Relaxed point defects in AgZn6AlTe2S6 (Pmn21)

Each is one defect in a periodic cell, named by the atoms that it adds and removes. Nearby atoms may have rearranged, and its site needn't be the most stable one. Unless it was free, the lattice is the bulk crystal's, which may come from another functional.

Ag in place of one Al atom (Ag5Al3S24Te8Zn24, charge -2), relaxed in r2SCAN:
64
Lattice="-7.9781 0 6.4513 -7.9781 0 -6.4513 0 -13.7703 0" pbc="T T T"
S -7.98 -1.354 -6.028
Te -7.979 -8.059 -5.855
Ag -7.97 -1.5 -3.558
Zn -10.036 -11.3 -3.453
Zn -5.922 -11.296 -3.456
Zn -9.823 -4.49 -3.49
Zn -6.14 -4.498 -3.486
Zn -7.979 -7.993 -3.23
Ag -11.947 -1.046 -3.21
Ag -4.018 -1.04 -3.215
Te -7.976 -12.616 -2.766
S -10.014 -9.095 -2.637
S -5.94 -9.092 -2.638
Te -11.98 -5.741 -2.631
S -7.982 -5.725 -2.642
Te -3.978 -5.743 -2.63
S -11.952 -12.325 -2.533
S -4.005 -12.322 -2.533
S -10.01 -2.47 -2.518
S -5.939 -2.479 -2.514
Zn -1.821 -2.408 -0.352
Al -11.984 -12.383 -0.261
Al -3.973 -12.383 -0.262
Zn -13.786 -9.217 -0.3
Zn -10.154 -9.215 -0.305
Zn -5.804 -9.214 -0.306
Zn -2.173 -9.217 -0.298
Zn -7.979 -5.599 -0.304
Zn -9.867 -2.471 -0.27
Zn -6.092 -2.47 -0.267
Zn -14.14 -2.41 -0.348
Ag -7.983 -12.687 -0.042
Ag -0.004 -12.649 0.001
Zn -11.98 -5.726 -0.015
Zn -3.979 -5.726 -0.015
Te -11.999 -1.099 0.496
Te -3.958 -1.099 0.5
S -13.792 -11.354 0.604
S -10.158 -11.369 0.598
S -5.801 -11.368 0.59
S -2.166 -11.354 0.608
Te -7.979 -8.074 0.591
S -11.969 -8.022 0.589
S -3.988 -8.022 0.59
S -9.945 -4.667 0.608
S -6.012 -4.667 0.609
S -13.981 -4.598 0.595
S -1.977 -4.596 0.593
S -7.98 -1.426 0.664
Zn -10.114 -11.351 2.948
Zn -5.836 -11.35 2.939
Zn -11.942 -8.167 2.94
Zn -4.011 -8.168 2.942
Zn -9.804 -4.597 2.93
Zn -6.155 -4.596 2.931
Al -7.979 -1.437 2.924
Zn -7.978 -8.032 3.215
Te -7.973 -12.674 3.659
S -9.824 -2.421 3.737
S -6.137 -2.421 3.743
S -9.982 -9.167 3.809
S -5.973 -9.168 3.807
S -7.978 -5.763 3.839
Zn -7.979 -5.576 6.196

Ag in place of one Al atom (Ag5Al3S24Te8Zn24, charge -1, atomic moments summing to 0.7 μB), loosely relaxed in r2SCAN:
64
Lattice="-7.9781 0 6.4513 -7.9781 0 -6.4513 0 -13.7703 0" pbc="T T T"
Ag -7.982 -12.652 -6.429
S -7.966 -1.357 -6.073
Te -7.979 -8.065 -5.86
Ag -7.975 -1.448 -3.632
Zn -10.086 -11.295 -3.48
Zn -5.889 -11.313 -3.484
Zn -9.82 -4.488 -3.493
Zn -6.127 -4.518 -3.493
Zn -7.978 -7.986 -3.241
Ag -11.945 -1.069 -3.193
Ag -4.031 -1.071 -3.187
Te -7.999 -12.595 -2.693
S -9.997 -9.112 -2.635
S -5.963 -9.124 -2.64
Te -11.971 -5.724 -2.623
S -7.981 -5.716 -2.64
Te -3.976 -5.743 -2.623
S -11.97 -12.341 -2.537
S -3.994 -12.342 -2.536
S -5.991 -2.473 -2.526
S -9.959 -2.436 -2.521
Zn -14.101 -2.431 -0.359
Zn -1.845 -2.419 -0.357
Al -11.983 -12.39 -0.265
Al -3.975 -12.388 -0.265
Zn -13.788 -9.202 -0.306
Zn -10.151 -9.194 -0.302
Zn -5.808 -9.188 -0.305
Zn -2.168 -9.203 -0.307
Zn -7.978 -5.605 -0.3
Zn -9.857 -2.481 -0.255
Zn -6.1 -2.488 -0.264
Zn -11.977 -5.733 -0.01
Zn -3.979 -5.732 -0.013
Ag -7.976 -12.659 0.062
Te -11.985 -1.107 0.504
Te -3.974 -1.109 0.501
S -13.794 -11.354 0.591
S -10.155 -11.364 0.581
S -5.802 -11.358 0.579
S -2.165 -11.352 0.596
Te -7.982 -8.072 0.593
S -11.972 -8.026 0.597
S -3.984 -8.025 0.597
S -9.944 -4.667 0.604
S -6.01 -4.669 0.607
S -13.982 -4.603 0.592
S -1.973 -4.594 0.592
S -7.976 -1.419 0.67
Zn -10.119 -11.335 2.938
Zn -5.843 -11.332 2.938
Zn -11.963 -8.169 2.948
Zn -3.992 -8.16 2.948
Zn -9.801 -4.61 2.928
Zn -6.156 -4.61 2.928
Al -7.979 -1.428 2.932
Zn -7.978 -8.033 3.208
Te -7.979 -12.658 3.667
S -9.821 -2.427 3.739
S -6.136 -2.427 3.737
S -9.991 -9.16 3.801
S -5.961 -9.155 3.801
S -7.977 -5.767 3.841
Zn -7.979 -5.588 6.196

Zn in place of one S atom (Ag4Al4S23Te8Zn25, charge +2), loosely relaxed in r2SCAN:
64
Lattice="-7.9781 0 6.4513 -7.9781 0 -6.4513 0 -13.7703 0" pbc="T T T"
Te -7.998 -8.086 -5.864
S -8.019 -1.355 -5.889
Zn -5.597 -2.211 -3.76
Zn -6.23 -4.823 -3.653
Al -8.005 -1.378 -3.622
Zn -10.136 -11.335 -3.478
Zn -5.889 -11.28 -3.521
Zn -9.826 -4.603 -3.546
Zn -8.019 -8.078 -3.264
Ag -11.856 -1.102 -3.236
Te -7.963 -12.7 -2.758
Te -11.985 -5.714 -2.659
S -10.035 -9.163 -2.639
S -5.98 -9.124 -2.645
S -8.018 -5.768 -2.635
Te -4.026 -5.616 -2.634
S -9.707 -2.444 -2.632
S -11.977 -12.415 -2.518
S -4.019 -12.285 -2.53
Zn -14.195 -2.469 -0.396
Al -12.006 -12.343 -0.25
Al -4.013 -12.316 -0.256
Zn -13.8 -9.19 -0.313
Zn -10.171 -9.206 -0.302
Zn -5.819 -9.205 -0.307
Zn -2.189 -9.199 -0.303
Zn -8.009 -5.663 -0.283
Zn -9.769 -2.506 -0.278
Zn -1.858 -2.511 -0.313
Zn -11.964 -5.79 -0.077
Ag -8.001 -12.617 -0.011
Ag -0.042 -12.6 -0.03
Zn -3.992 -5.765 -0.011
Zn -6.063 -2.451 0.345
Te -3.937 -1.1 0.407
S -14.007 -4.625 0.511
Te -12.003 -1.188 0.461
S -13.83 -11.364 0.59
S -10.168 -11.381 0.598
S -5.843 -11.368 0.602
S -2.185 -11.359 0.618
Te -7.994 -8.102 0.589
S -11.986 -8.026 0.597
S -4.006 -8.026 0.581
S -6.037 -4.688 0.593
S -9.966 -4.649 0.55
S -1.985 -4.639 0.572
S -8.007 -1.349 0.7
Zn -10.127 -11.256 2.943
Zn -4.016 -8.177 2.923
Zn -12.005 -8.132 2.935
Zn -9.793 -4.618 2.868
Zn -5.835 -11.327 2.958
Zn -6.202 -4.631 2.955
Al -7.962 -1.358 2.983
Ag -11.423 -0.77 3.135
Zn -7.986 -8.05 3.199
Te -8.001 -12.625 3.679
S -6.105 -2.399 3.737
S -5.969 -9.154 3.804
S -10.032 -9.1 3.809
S -8.02 -5.77 3.82
S -9.748 -2.462 3.8
Zn -8.028 -5.66 6.152

Zn in place of one S atom (Ag4Al4S23Te8Zn25, charge -2), loosely relaxed in r2SCAN:
64
Lattice="-7.9781 0 6.4513 -7.9781 0 -6.4513 0 -13.7703 0" pbc="T T T"
Te -7.833 -7.765 -5.893
S -7.988 -1.315 -5.747
Zn -10.076 -11.335 -3.497
Zn -5.791 -11.322 -3.497
Zn -9.784 -4.588 -3.526
Zn -6.521 -4.517 -3.452
Al -7.932 -1.442 -3.481
Zn -7.925 -7.992 -3.28
Ag -11.906 -1.091 -3.173
Te -7.936 -12.654 -2.774
S -9.931 -9.172 -2.658
S -5.902 -9.142 -2.664
Te -11.947 -5.711 -2.647
Te -4.061 -5.673 -2.614
S -9.771 -2.414 -2.611
S -11.921 -12.367 -2.5
S -3.94 -12.388 -2.534
S -6.142 -2.336 -2.481
S -8.137 -5.842 -2.413
Zn -14.644 -2.915 -0.551
Al -3.918 -12.324 -0.26
Zn -10.063 -9.303 -0.305
Zn -5.707 -9.162 -0.322
Zn -13.706 -9.118 -0.25
Zn -2.001 -9.074 -0.265
Al -11.967 -12.481 -0.214
Zn -9.909 -2.443 -0.234
Zn -6.167 -2.381 -0.175
Zn -1.876 -2.37 -0.221
Zn -3.949 -5.732 -0.053
Zn -7.921 -5.644 -0.133
Ag -15.909 -12.619 0.023
Ag -7.885 -12.631 -0.031
Zn -11.856 -5.687 0.02
Te -12.174 -1.268 0.373
Te -3.998 -1.036 0.522
S -10.104 -11.475 0.61
S -13.744 -11.328 0.6
S -5.745 -11.329 0.601
S -2.1 -11.284 0.592
Te -7.9 -8.155 0.615
S -11.797 -8.087 0.584
S -3.903 -8.014 0.602
S -9.818 -4.605 0.624
S -5.958 -4.599 0.584
S -2.052 -4.543 0.605
S -8.06 -1.33 0.679
Zn -13.803 -4.766 0.839
Zn -11.892 -8.099 2.928
Zn -9.866 -4.579 2.949
Zn -6.152 -4.616 2.912
Al -8.012 -1.388 2.929
Zn -10.07 -11.32 2.965
Zn -5.782 -11.31 2.975
Zn -3.922 -8.134 2.953
Ag -11.989 -1.122 3.112
Zn -7.926 -8.035 3.213
Te -7.928 -12.64 3.712
S -8.014 -5.76 3.732
S -6.148 -2.372 3.653
S -9.939 -9.145 3.829
S -5.897 -9.143 3.837
S -9.819 -2.373 3.847
Zn -7.941 -5.05 6.043

Zn in place of one S atom (Ag4Al4S23Te8Zn25, charge -4), loosely relaxed in r2SCAN:
64
Lattice="-7.9781 0 6.4513 -7.9781 0 -6.4513 0 -13.7703 0" pbc="T T T"
Te -7.936 -7.948 -5.898
S -8.045 -1.29 -5.75
Zn -6.485 -4.632 -3.652
Zn -10.088 -11.323 -3.542
Zn -5.8 -11.34 -3.532
Zn -9.81 -4.624 -3.541
Al -7.972 -1.451 -3.501
Zn -7.974 -8.035 -3.315
Ag -11.942 -1.082 -3.174
Te -7.96 -12.644 -2.79
S -9.986 -9.165 -2.674
S -5.931 -9.172 -2.674
S -3.956 -12.425 -2.569
S -11.933 -12.319 -2.552
Te -11.996 -5.7 -2.631
Te -4.058 -5.707 -2.589
S -9.803 -2.431 -2.628
S -8.109 -5.863 -2.463
S -6.215 -2.353 -2.462
Zn -14.563 -2.958 -0.538
Al -3.963 -12.403 -0.289
Zn -5.753 -9.182 -0.339
Zn -10.057 -9.147 -0.331
Zn -2.082 -9.148 -0.253
Al -11.832 -12.339 -0.247
Zn -13.801 -9.197 -0.246
Zn -7.96 -5.537 -0.174
Zn -9.92 -2.468 -0.236
Zn -1.811 -2.538 -0.225
Zn -6.189 -2.369 -0.162
Ag -7.959 -12.641 -0.053
Ag -15.905 -12.635 -0.008
Zn -12.495 -5.875 0.019
Zn -3.911 -5.689 -0.01
Te -12.064 -1.053 0.33
Zn -14.917 -5.185 0.389
Te -3.972 -1.109 0.492
S -13.732 -11.377 0.574
S -5.781 -11.362 0.556
S -2.157 -11.363 0.559
S -10.035 -11.292 0.602
S -11.894 -8.148 0.587
Te -7.896 -8.071 0.593
S -3.965 -8.032 0.602
S -1.965 -4.652 0.623
S -9.895 -4.616 0.589
S -5.971 -4.585 0.57
S -8.082 -1.317 0.678
Zn -12.994 -3.808 1.091
Zn -5.806 -11.295 2.925
Zn -11.922 -8.108 2.932
Zn -9.813 -4.665 2.907
Zn -6.221 -4.631 2.898
Al -8.051 -1.406 2.925
Zn -10.098 -11.295 2.958
Zn -3.987 -8.105 2.954
Ag -12.058 -1.295 3.066
Zn -7.972 -7.967 3.207
S -6.184 -2.359 3.625
Te -7.955 -12.634 3.681
S -5.948 -9.153 3.82
S -9.978 -9.147 3.826
S -8.001 -5.766 3.79
S -9.838 -2.422 3.833

Zn in place of one S atom (Ag4Al4S23Te8Zn25, charge +1, atomic moments summing to 0.5 μB), relaxed in r2SCAN:
64
Lattice="-7.9781 0 6.4513 -7.9781 0 -6.4513 0 -13.7703 0" pbc="T T T"
Te -8.001 -8.106 -5.872
S -8.006 -1.365 -5.851
Zn -6.056 -4.686 -3.577
Zn -9.742 -4.55 -3.552
Al -8 -1.213 -3.569
Zn -10.203 -11.265 -3.505
Zn -5.918 -11.271 -3.533
Zn -7.993 -8.026 -3.265
Zn -5.796 -2.281 -3.154
Te -8.066 -12.529 -2.758
S -10.038 -9.108 -2.656
S -5.967 -9.118 -2.656
Te -11.928 -5.675 -2.681
S -7.93 -5.731 -2.664
S -9.728 -2.375 -2.658
Te -3.917 -5.765 -2.649
S -12.007 -12.403 -2.543
S -4.056 -12.301 -2.539
Al -12.022 -12.378 -0.27
Al -4.045 -12.318 -0.268
Zn -13.801 -9.206 -0.314
Zn -10.186 -9.21 -0.326
Zn -5.829 -9.197 -0.319
Zn -2.191 -9.206 -0.323
Zn -8 -5.654 -0.328
Zn -14.159 -2.501 -0.312
Zn -9.826 -2.485 -0.309
Zn -1.819 -2.498 -0.315
Zn -11.967 -5.786 -0.089
Zn -3.941 -5.788 -0.052
Ag -8.01 -12.658 -0.012
Ag -0.061 -12.633 -0.019
Zn -6.079 -2.472 0.277
Te -3.956 -1.113 0.365
S -13.986 -4.676 0.518
S -9.948 -4.647 0.541
Te -12.011 -1.169 0.462
S -13.842 -11.376 0.575
S -10.189 -11.383 0.568
S -5.869 -11.362 0.595
S -2.212 -11.363 0.592
Te -8.008 -8.097 0.56
S -11.987 -8.038 0.584
S -4.007 -8.043 0.583
S -6.002 -4.703 0.563
S -1.954 -4.636 0.563
S -8.013 -1.374 0.694
Zn -10.149 -11.322 2.912
Zn -11.953 -8.201 2.922
Zn -4.022 -8.141 2.926
Zn -9.764 -4.631 2.869
Zn -6.149 -4.623 2.928
Zn -5.868 -11.327 2.953
Al -7.965 -1.387 2.983
Ag -11.536 -0.833 3.13
Zn -7.982 -8.054 3.167
Ag -3.938 -1.106 3.181
Te -8.018 -12.648 3.682
S -9.988 -9.176 3.792
S -5.97 -9.149 3.794
S -7.961 -5.778 3.8
S -9.765 -2.468 3.793
S -6.122 -2.413 3.774
Zn -7.985 -5.667 6.143

Zn in place of one S atom (Ag4Al4S23Te8Zn25, charge -1, atomic moments summing to 0.5 μB), loosely relaxed in r2SCAN:
64
Lattice="-7.9781 0 6.4513 -7.9781 0 -6.4513 0 -13.7703 0" pbc="T T T"
Te -7.831 -7.765 -5.895
S -8.057 -1.297 -5.744
Zn -10.084 -11.327 -3.498
Zn -5.797 -11.321 -3.496
Zn -9.796 -4.561 -3.495
Al -7.969 -1.402 -3.477
Zn -6.162 -4.559 -3.354
Zn -7.922 -7.973 -3.276
Ag -11.959 -1.096 -3.177
Te -7.942 -12.637 -2.754
S -9.921 -9.154 -2.653
S -5.907 -9.135 -2.659
Te -11.956 -5.691 -2.596
Te -3.943 -5.722 -2.567
S -9.796 -2.388 -2.614
S -6.142 -2.351 -2.559
S -11.927 -12.366 -2.505
S -3.95 -12.38 -2.528
S -8.005 -5.742 -2.537
Zn -14.721 -2.869 -0.472
Al -3.936 -12.313 -0.255
Zn -10.039 -9.34 -0.307
Zn -5.71 -9.153 -0.314
Zn -13.726 -9.142 -0.266
Zn -2.014 -9.07 -0.262
Al -11.985 -12.486 -0.223
Zn -7.918 -5.612 -0.217
Zn -9.928 -2.421 -0.245
Zn -6.173 -2.395 -0.226
Zn -1.943 -2.361 -0.224
Ag -7.892 -12.654 -0.008
Ag -15.928 -12.593 0.014
Zn -3.963 -5.732 0.01
Zn -11.785 -5.815 0.083
Te -12.203 -1.28 0.375
Te -4.045 -1.035 0.515
S -10.116 -11.497 0.609
S -13.759 -11.336 0.603
S -5.764 -11.317 0.598
S -2.114 -11.276 0.595
S -11.8 -8.138 0.602
Te -7.908 -8.11 0.576
S -3.907 -8.005 0.635
S -9.833 -4.604 0.596
S -5.963 -4.594 0.584
S -2.053 -4.537 0.625
Zn -13.806 -4.822 0.741
S -8.056 -1.363 0.678
Zn -11.889 -8.159 2.943
Zn -9.811 -4.554 2.916
Zn -6.149 -4.572 2.914
Al -8.022 -1.381 2.934
Zn -10.077 -11.336 2.962
Zn -5.786 -11.314 2.967
Zn -3.931 -8.128 2.99
Ag -11.971 -1.082 3.102
Zn -7.928 -8.038 3.178
Te -7.93 -12.64 3.709
S -7.99 -5.754 3.727
S -6.185 -2.375 3.728
S -9.923 -9.159 3.832
S -5.909 -9.14 3.828
S -9.835 -2.379 3.838
Zn -7.988 -5.103 6.005

Zn in place of one S atom (Ag4Al4S23Te8Zn25, charge -3, atomic moments summing to 0.5 μB), loosely relaxed in r2SCAN:
64
Lattice="-7.9781 0 6.4513 -7.9781 0 -6.4513 0 -13.7703 0" pbc="T T T"
Te -7.865 -7.863 -5.899
S -8.018 -1.288 -5.743
Zn -10.089 -11.331 -3.501
Zn -5.796 -11.325 -3.503
Zn -9.767 -4.607 -3.538
Zn -6.528 -4.428 -3.496
Al -7.941 -1.441 -3.489
Zn -7.927 -7.997 -3.29
Ag -11.926 -1.086 -3.156
Te -7.946 -12.64 -2.771
S -9.943 -9.163 -2.665
S -5.901 -9.148 -2.663
Te -11.948 -5.699 -2.645
Te -4.084 -5.669 -2.619
S -9.779 -2.421 -2.624
S -11.919 -12.357 -2.491
S -3.941 -12.386 -2.535
S -8.105 -5.838 -2.423
S -6.153 -2.28 -2.438
Zn -14.522 -2.88 -0.469
Al -3.939 -12.361 -0.259
Zn -10.033 -9.283 -0.313
Zn -5.713 -9.173 -0.322
Zn -13.713 -9.144 -0.257
Zn -2.01 -9.117 -0.251
Al -11.898 -12.465 -0.188
Zn -9.937 -2.444 -0.244
Zn -1.841 -2.423 -0.227
Zn -3.945 -5.731 -0.056
Zn -7.922 -5.604 -0.142
Zn -6.178 -2.367 -0.138
Ag -15.893 -12.606 0.029
Ag -7.899 -12.639 -0.032
Zn -11.898 -5.731 0.031
Te -12.183 -1.227 0.363
Te -3.983 -1.065 0.524
S -10.057 -11.422 0.63
S -13.72 -11.344 0.602
S -5.755 -11.343 0.598
S -2.129 -11.326 0.593
S -11.794 -8.12 0.574
Te -7.887 -8.122 0.602
S -3.915 -8.023 0.593
S -9.84 -4.608 0.609
S -5.958 -4.588 0.591
S -2.034 -4.583 0.599
S -8.09 -1.329 0.686
Zn -13.774 -4.705 0.819
Zn -11.905 -8.087 2.916
Zn -3.934 -8.112 2.94
Zn -9.872 -4.606 2.94
Zn -6.162 -4.609 2.923
Al -8.029 -1.39 2.935
Zn -10.066 -11.297 2.978
Zn -5.778 -11.317 2.975
Ag -12.001 -1.127 3.102
Zn -7.936 -8.035 3.198
Te -7.931 -12.634 3.718
S -8.019 -5.772 3.717
S -6.173 -2.364 3.651
S -9.953 -9.13 3.829
S -5.902 -9.144 3.822
S -9.834 -2.388 3.841
Zn -7.843 -5.095 6.068

Zn in place of one Te atom (Ag4Al4S24Te7Zn25, charge +2), relaxed in r2SCAN:
64
Lattice="-7.9781 0 6.4513 -7.9781 0 -6.4513 0 -13.7703 0" pbc="T T T"
Ag -7.978 -12.658 -6.338
Te -7.974 -8.063 -5.901
S -7.979 -1.365 -5.754
Zn -10.53 -11.037 -3.659
Zn -5.422 -11.033 -3.661
Zn -9.809 -4.613 -3.546
Zn -6.149 -4.612 -3.545
Al -7.982 -1.597 -3.535
Zn -7.976 -7.98 -3.323
S -11.953 -12.414 -2.562
S -4.003 -12.414 -2.565
S -9.984 -9.106 -2.649
S -5.966 -9.104 -2.647
Te -11.987 -5.681 -2.631
S -7.979 -5.741 -2.64
Te -3.968 -5.676 -2.633
S -9.837 -2.418 -2.641
S -6.125 -2.415 -2.638
Zn -8.03 -13.094 -2.196
Al -11.963 -12.397 -0.277
Al -3.992 -12.398 -0.279
Zn -13.791 -9.158 -0.335
Zn -5.81 -9.15 -0.3
Zn -2.162 -9.157 -0.329
Zn -10.145 -9.149 -0.303
Zn -7.977 -5.607 -0.294
Zn -9.843 -2.475 -0.277
Zn -6.109 -2.467 -0.275
Zn -1.847 -2.452 -0.3
Zn -14.103 -2.448 -0.293
Zn -11.972 -5.735 -0.019
Zn -3.985 -5.734 -0.02
Ag -7.98 -12.644 0.367
Te -11.965 -1.123 0.438
Te -3.981 -1.121 0.436
S -10.137 -11.354 0.547
S -5.817 -11.356 0.547
S -13.794 -11.359 0.583
S -2.161 -11.359 0.584
Te -7.978 -8.064 0.584
S -11.974 -8.023 0.588
S -3.98 -8.022 0.587
S -13.993 -4.614 0.571
S -9.944 -4.632 0.57
S -6.01 -4.627 0.571
S -1.96 -4.616 0.569
S -7.978 -1.385 0.649
Zn -10.09 -11.338 2.943
Zn -5.868 -11.336 2.941
Zn -11.931 -8.101 2.932
Zn -4.021 -8.102 2.932
Zn -9.778 -4.569 2.904
Zn -6.175 -4.568 2.906
Al -7.977 -1.407 2.947
Zn -7.978 -8.029 3.196
Ag -11.95 -1.144 3.176
Ag -4.015 -1.14 3.173
Te -7.977 -12.663 3.746
S -10.003 -9.167 3.786
S -5.95 -9.165 3.782
S -7.976 -5.755 3.804
S -9.797 -2.397 3.798
S -6.159 -2.397 3.804
Zn -7.976 -5.598 6.141

Zn in place of one Te atom (Ag4Al4S24Te7Zn25, charge -2), loosely relaxed in r2SCAN:
64
Lattice="-7.9781 0 6.4513 -7.9781 0 -6.4513 0 -13.7703 0" pbc="T T T"
Ag -7.973 -12.64 -6.242
Te -7.976 -8.073 -5.88
S -7.979 -1.389 -5.689
Zn -9.798 -4.625 -3.535
Zn -6.16 -4.623 -3.536
Zn -9.903 -11.479 -3.259
Al -7.982 -1.259 -3.29
Zn -6.059 -11.471 -3.226
Zn -7.98 -8.097 -3.241
Ag -11.896 -1.073 -3.214
Ag -4.071 -1.072 -3.213
Zn -7.982 -12.701 -2.877
S -10.043 -9.09 -2.656
S -5.911 -9.08 -2.657
Te -12.005 -5.702 -2.651
Te -3.957 -5.703 -2.652
S -12.06 -12.359 -2.556
S -3.898 -12.357 -2.561
S -7.978 -5.799 -2.648
S -9.821 -2.51 -2.644
S -6.141 -2.509 -2.64
Zn -10.16 -9.17 -0.351
Zn -5.794 -9.167 -0.353
Al -12.037 -12.346 -0.311
Al -3.919 -12.346 -0.316
Zn -13.791 -9.252 -0.317
Zn -2.165 -9.246 -0.316
Zn -7.979 -5.614 -0.304
Zn -14.147 -2.383 -0.265
Zn -9.847 -2.436 -0.327
Zn -6.109 -2.437 -0.323
Zn -1.81 -2.382 -0.27
Ag -7.973 -12.616 -0.07
Zn -11.971 -5.741 -0.035
Zn -3.984 -5.74 -0.035
S -10.135 -11.371 0.494
S -5.817 -11.366 0.498
Te -11.969 -1.107 0.467
Te -3.985 -1.104 0.467
S -2.18 -11.34 0.641
Te -7.976 -8.071 0.586
S -11.977 -8.015 0.577
S -3.978 -8.012 0.58
S -13.983 -4.608 0.563
S -9.943 -4.615 0.572
S -6.013 -4.617 0.573
S -1.971 -4.605 0.563
S -7.979 -1.355 0.631
S -13.771 -11.34 0.656
Zn -10.095 -11.335 2.873
Zn -5.86 -11.337 2.875
Zn -11.944 -8.169 2.928
Zn -4.007 -8.169 2.931
Zn -9.791 -4.541 2.919
Zn -6.166 -4.541 2.919
Al -7.977 -1.352 2.924
Zn -7.978 -8.025 3.198
Te -7.98 -12.633 3.739
S -9.976 -9.156 3.777
S -5.978 -9.156 3.774
S -7.977 -5.737 3.815
S -9.798 -2.373 3.786
S -6.159 -2.375 3.792
Zn -7.978 -5.608 6.175

Zn in place of one Te atom (Ag4Al4S24Te7Zn25, charge -4), loosely relaxed in r2SCAN:
64
Lattice="-7.9781 0 6.4513 -7.9781 0 -6.4513 0 -13.7703 0" pbc="T T T"
Zn -7.97 -8.273 -5.852
S -7.975 -1.376 -5.804
Zn -10.142 -11.255 -3.552
Zn -5.811 -11.247 -3.556
Zn -7.978 -7.973 -3.611
Zn -9.798 -4.587 -3.536
Zn -6.157 -4.59 -3.534
Al -7.975 -1.364 -3.53
Te -7.974 -12.625 -2.818
S -9.792 -2.378 -2.669
S -6.161 -2.38 -2.665
S -11.942 -12.418 -2.575
S -4.008 -12.414 -2.578
S -9.99 -9.137 -2.642
S -5.955 -9.13 -2.647
Te -11.975 -5.691 -2.649
S -7.978 -5.716 -2.616
Te -3.977 -5.69 -2.648
Al -11.937 -12.353 -0.297
Al -4.016 -12.355 -0.302
Zn -10.055 -9.104 -0.32
Zn -5.891 -9.103 -0.326
Zn -13.931 -9.023 -0.285
Zn -2.014 -9.036 -0.26
Zn -7.977 -5.743 -0.277
Zn -14.105 -2.484 -0.296
Zn -9.808 -2.487 -0.309
Zn -6.14 -2.485 -0.304
Zn -1.844 -2.486 -0.301
Ag -7.983 -12.677 -0.063
Zn -15.954 -5.992 -0.001
Zn -3.971 -5.751 -0.022
Zn -11.98 -5.748 -0.022
Te -11.939 -1.135 0.41
Te -4.007 -1.136 0.41
S -10.112 -11.363 0.542
S -5.842 -11.364 0.529
S -9.938 -4.627 0.537
S -6.013 -4.628 0.539
S -13.737 -11.392 0.562
S -2.218 -11.4 0.568
S -11.913 -7.999 0.555
S -4.033 -8.002 0.558
S -13.943 -4.586 0.599
S -2.011 -4.585 0.598
S -7.975 -1.401 0.676
Te -7.974 -8.079 0.759
Zn -10.152 -11.281 2.908
Zn -5.785 -11.282 2.892
Zn -11.981 -8.195 2.883
Zn -3.964 -8.2 2.886
Zn -9.753 -4.616 2.883
Zn -6.203 -4.619 2.884
Al -7.976 -1.382 2.961
Ag -11.972 -1.103 3.167
Ag -3.991 -1.107 3.167
Te -7.968 -12.633 3.637
S -10.108 -9.186 3.745
S -5.84 -9.19 3.734
S -7.979 -5.651 3.799
S -9.811 -2.392 3.783
S -6.143 -2.395 3.788
Zn -7.988 -7.979 4.723
Ag -7.979 -12.575 6.415

Zn in place of one Te atom (Ag4Al4S24Te7Zn25, charge +1, atomic moments summing to 0.5 μB), relaxed in r2SCAN:
64
Lattice="-7.9781 0 6.4513 -7.9781 0 -6.4513 0 -13.7703 0" pbc="T T T"
Ag -8.047 -12.696 -6.338
Te -7.985 -8.072 -5.884
S -7.963 -1.392 -5.704
Zn -5.45 -11.063 -3.642
Zn -9.804 -4.601 -3.542
Zn -6.153 -4.618 -3.543
Zn -10.126 -11.207 -3.444
Al -7.923 -1.462 -3.42
Zn -8.022 -7.993 -3.285
Zn -8.322 -12.8 -2.723
S -11.97 -12.361 -2.557
S -3.986 -12.407 -2.553
S -10.037 -9.058 -2.639
S -5.978 -9.113 -2.646
Te -11.982 -5.684 -2.628
S -7.978 -5.747 -2.63
Te -3.972 -5.696 -2.624
S -6.09 -2.462 -2.622
S -9.804 -2.434 -2.642
Al -11.982 -12.406 -0.291
Al -3.986 -12.39 -0.257
Zn -13.796 -9.179 -0.321
Zn -10.144 -9.151 -0.307
Zn -5.812 -9.181 -0.299
Zn -2.166 -9.208 -0.308
Zn -7.977 -5.608 -0.281
Zn -9.827 -2.477 -0.299
Zn -6.102 -2.46 -0.278
Zn -14.116 -2.437 -0.282
Zn -1.821 -2.441 -0.269
Zn -11.97 -5.735 -0.02
Zn -3.989 -5.735 -0.014
Ag -8.021 -12.666 0.105
S -10.148 -11.364 0.536
S -5.858 -11.387 0.518
Te -11.958 -1.135 0.453
Te -3.968 -1.125 0.464
S -13.82 -11.383 0.594
S -2.187 -11.358 0.641
Te -7.975 -8.069 0.594
S -11.978 -8.025 0.593
S -3.986 -8.028 0.574
S -13.99 -4.618 0.571
S -9.943 -4.63 0.585
S -6.01 -4.624 0.583
S -1.963 -4.622 0.572
S -7.973 -1.376 0.638
Zn -10.068 -11.345 2.924
Zn -5.86 -11.33 2.909
Zn -11.939 -8.113 2.939
Zn -4.039 -8.109 2.918
Zn -9.789 -4.567 2.923
Zn -6.16 -4.563 2.922
Al -7.968 -1.395 2.935
Zn -7.98 -8.03 3.208
Ag -11.947 -1.147 3.2
Ag -3.979 -1.1 3.218
Te -7.968 -12.665 3.74
S -10.007 -9.172 3.794
S -5.961 -9.163 3.79
S -7.974 -5.75 3.814
S -9.779 -2.399 3.813
S -6.148 -2.39 3.804
Zn -7.977 -5.604 6.159
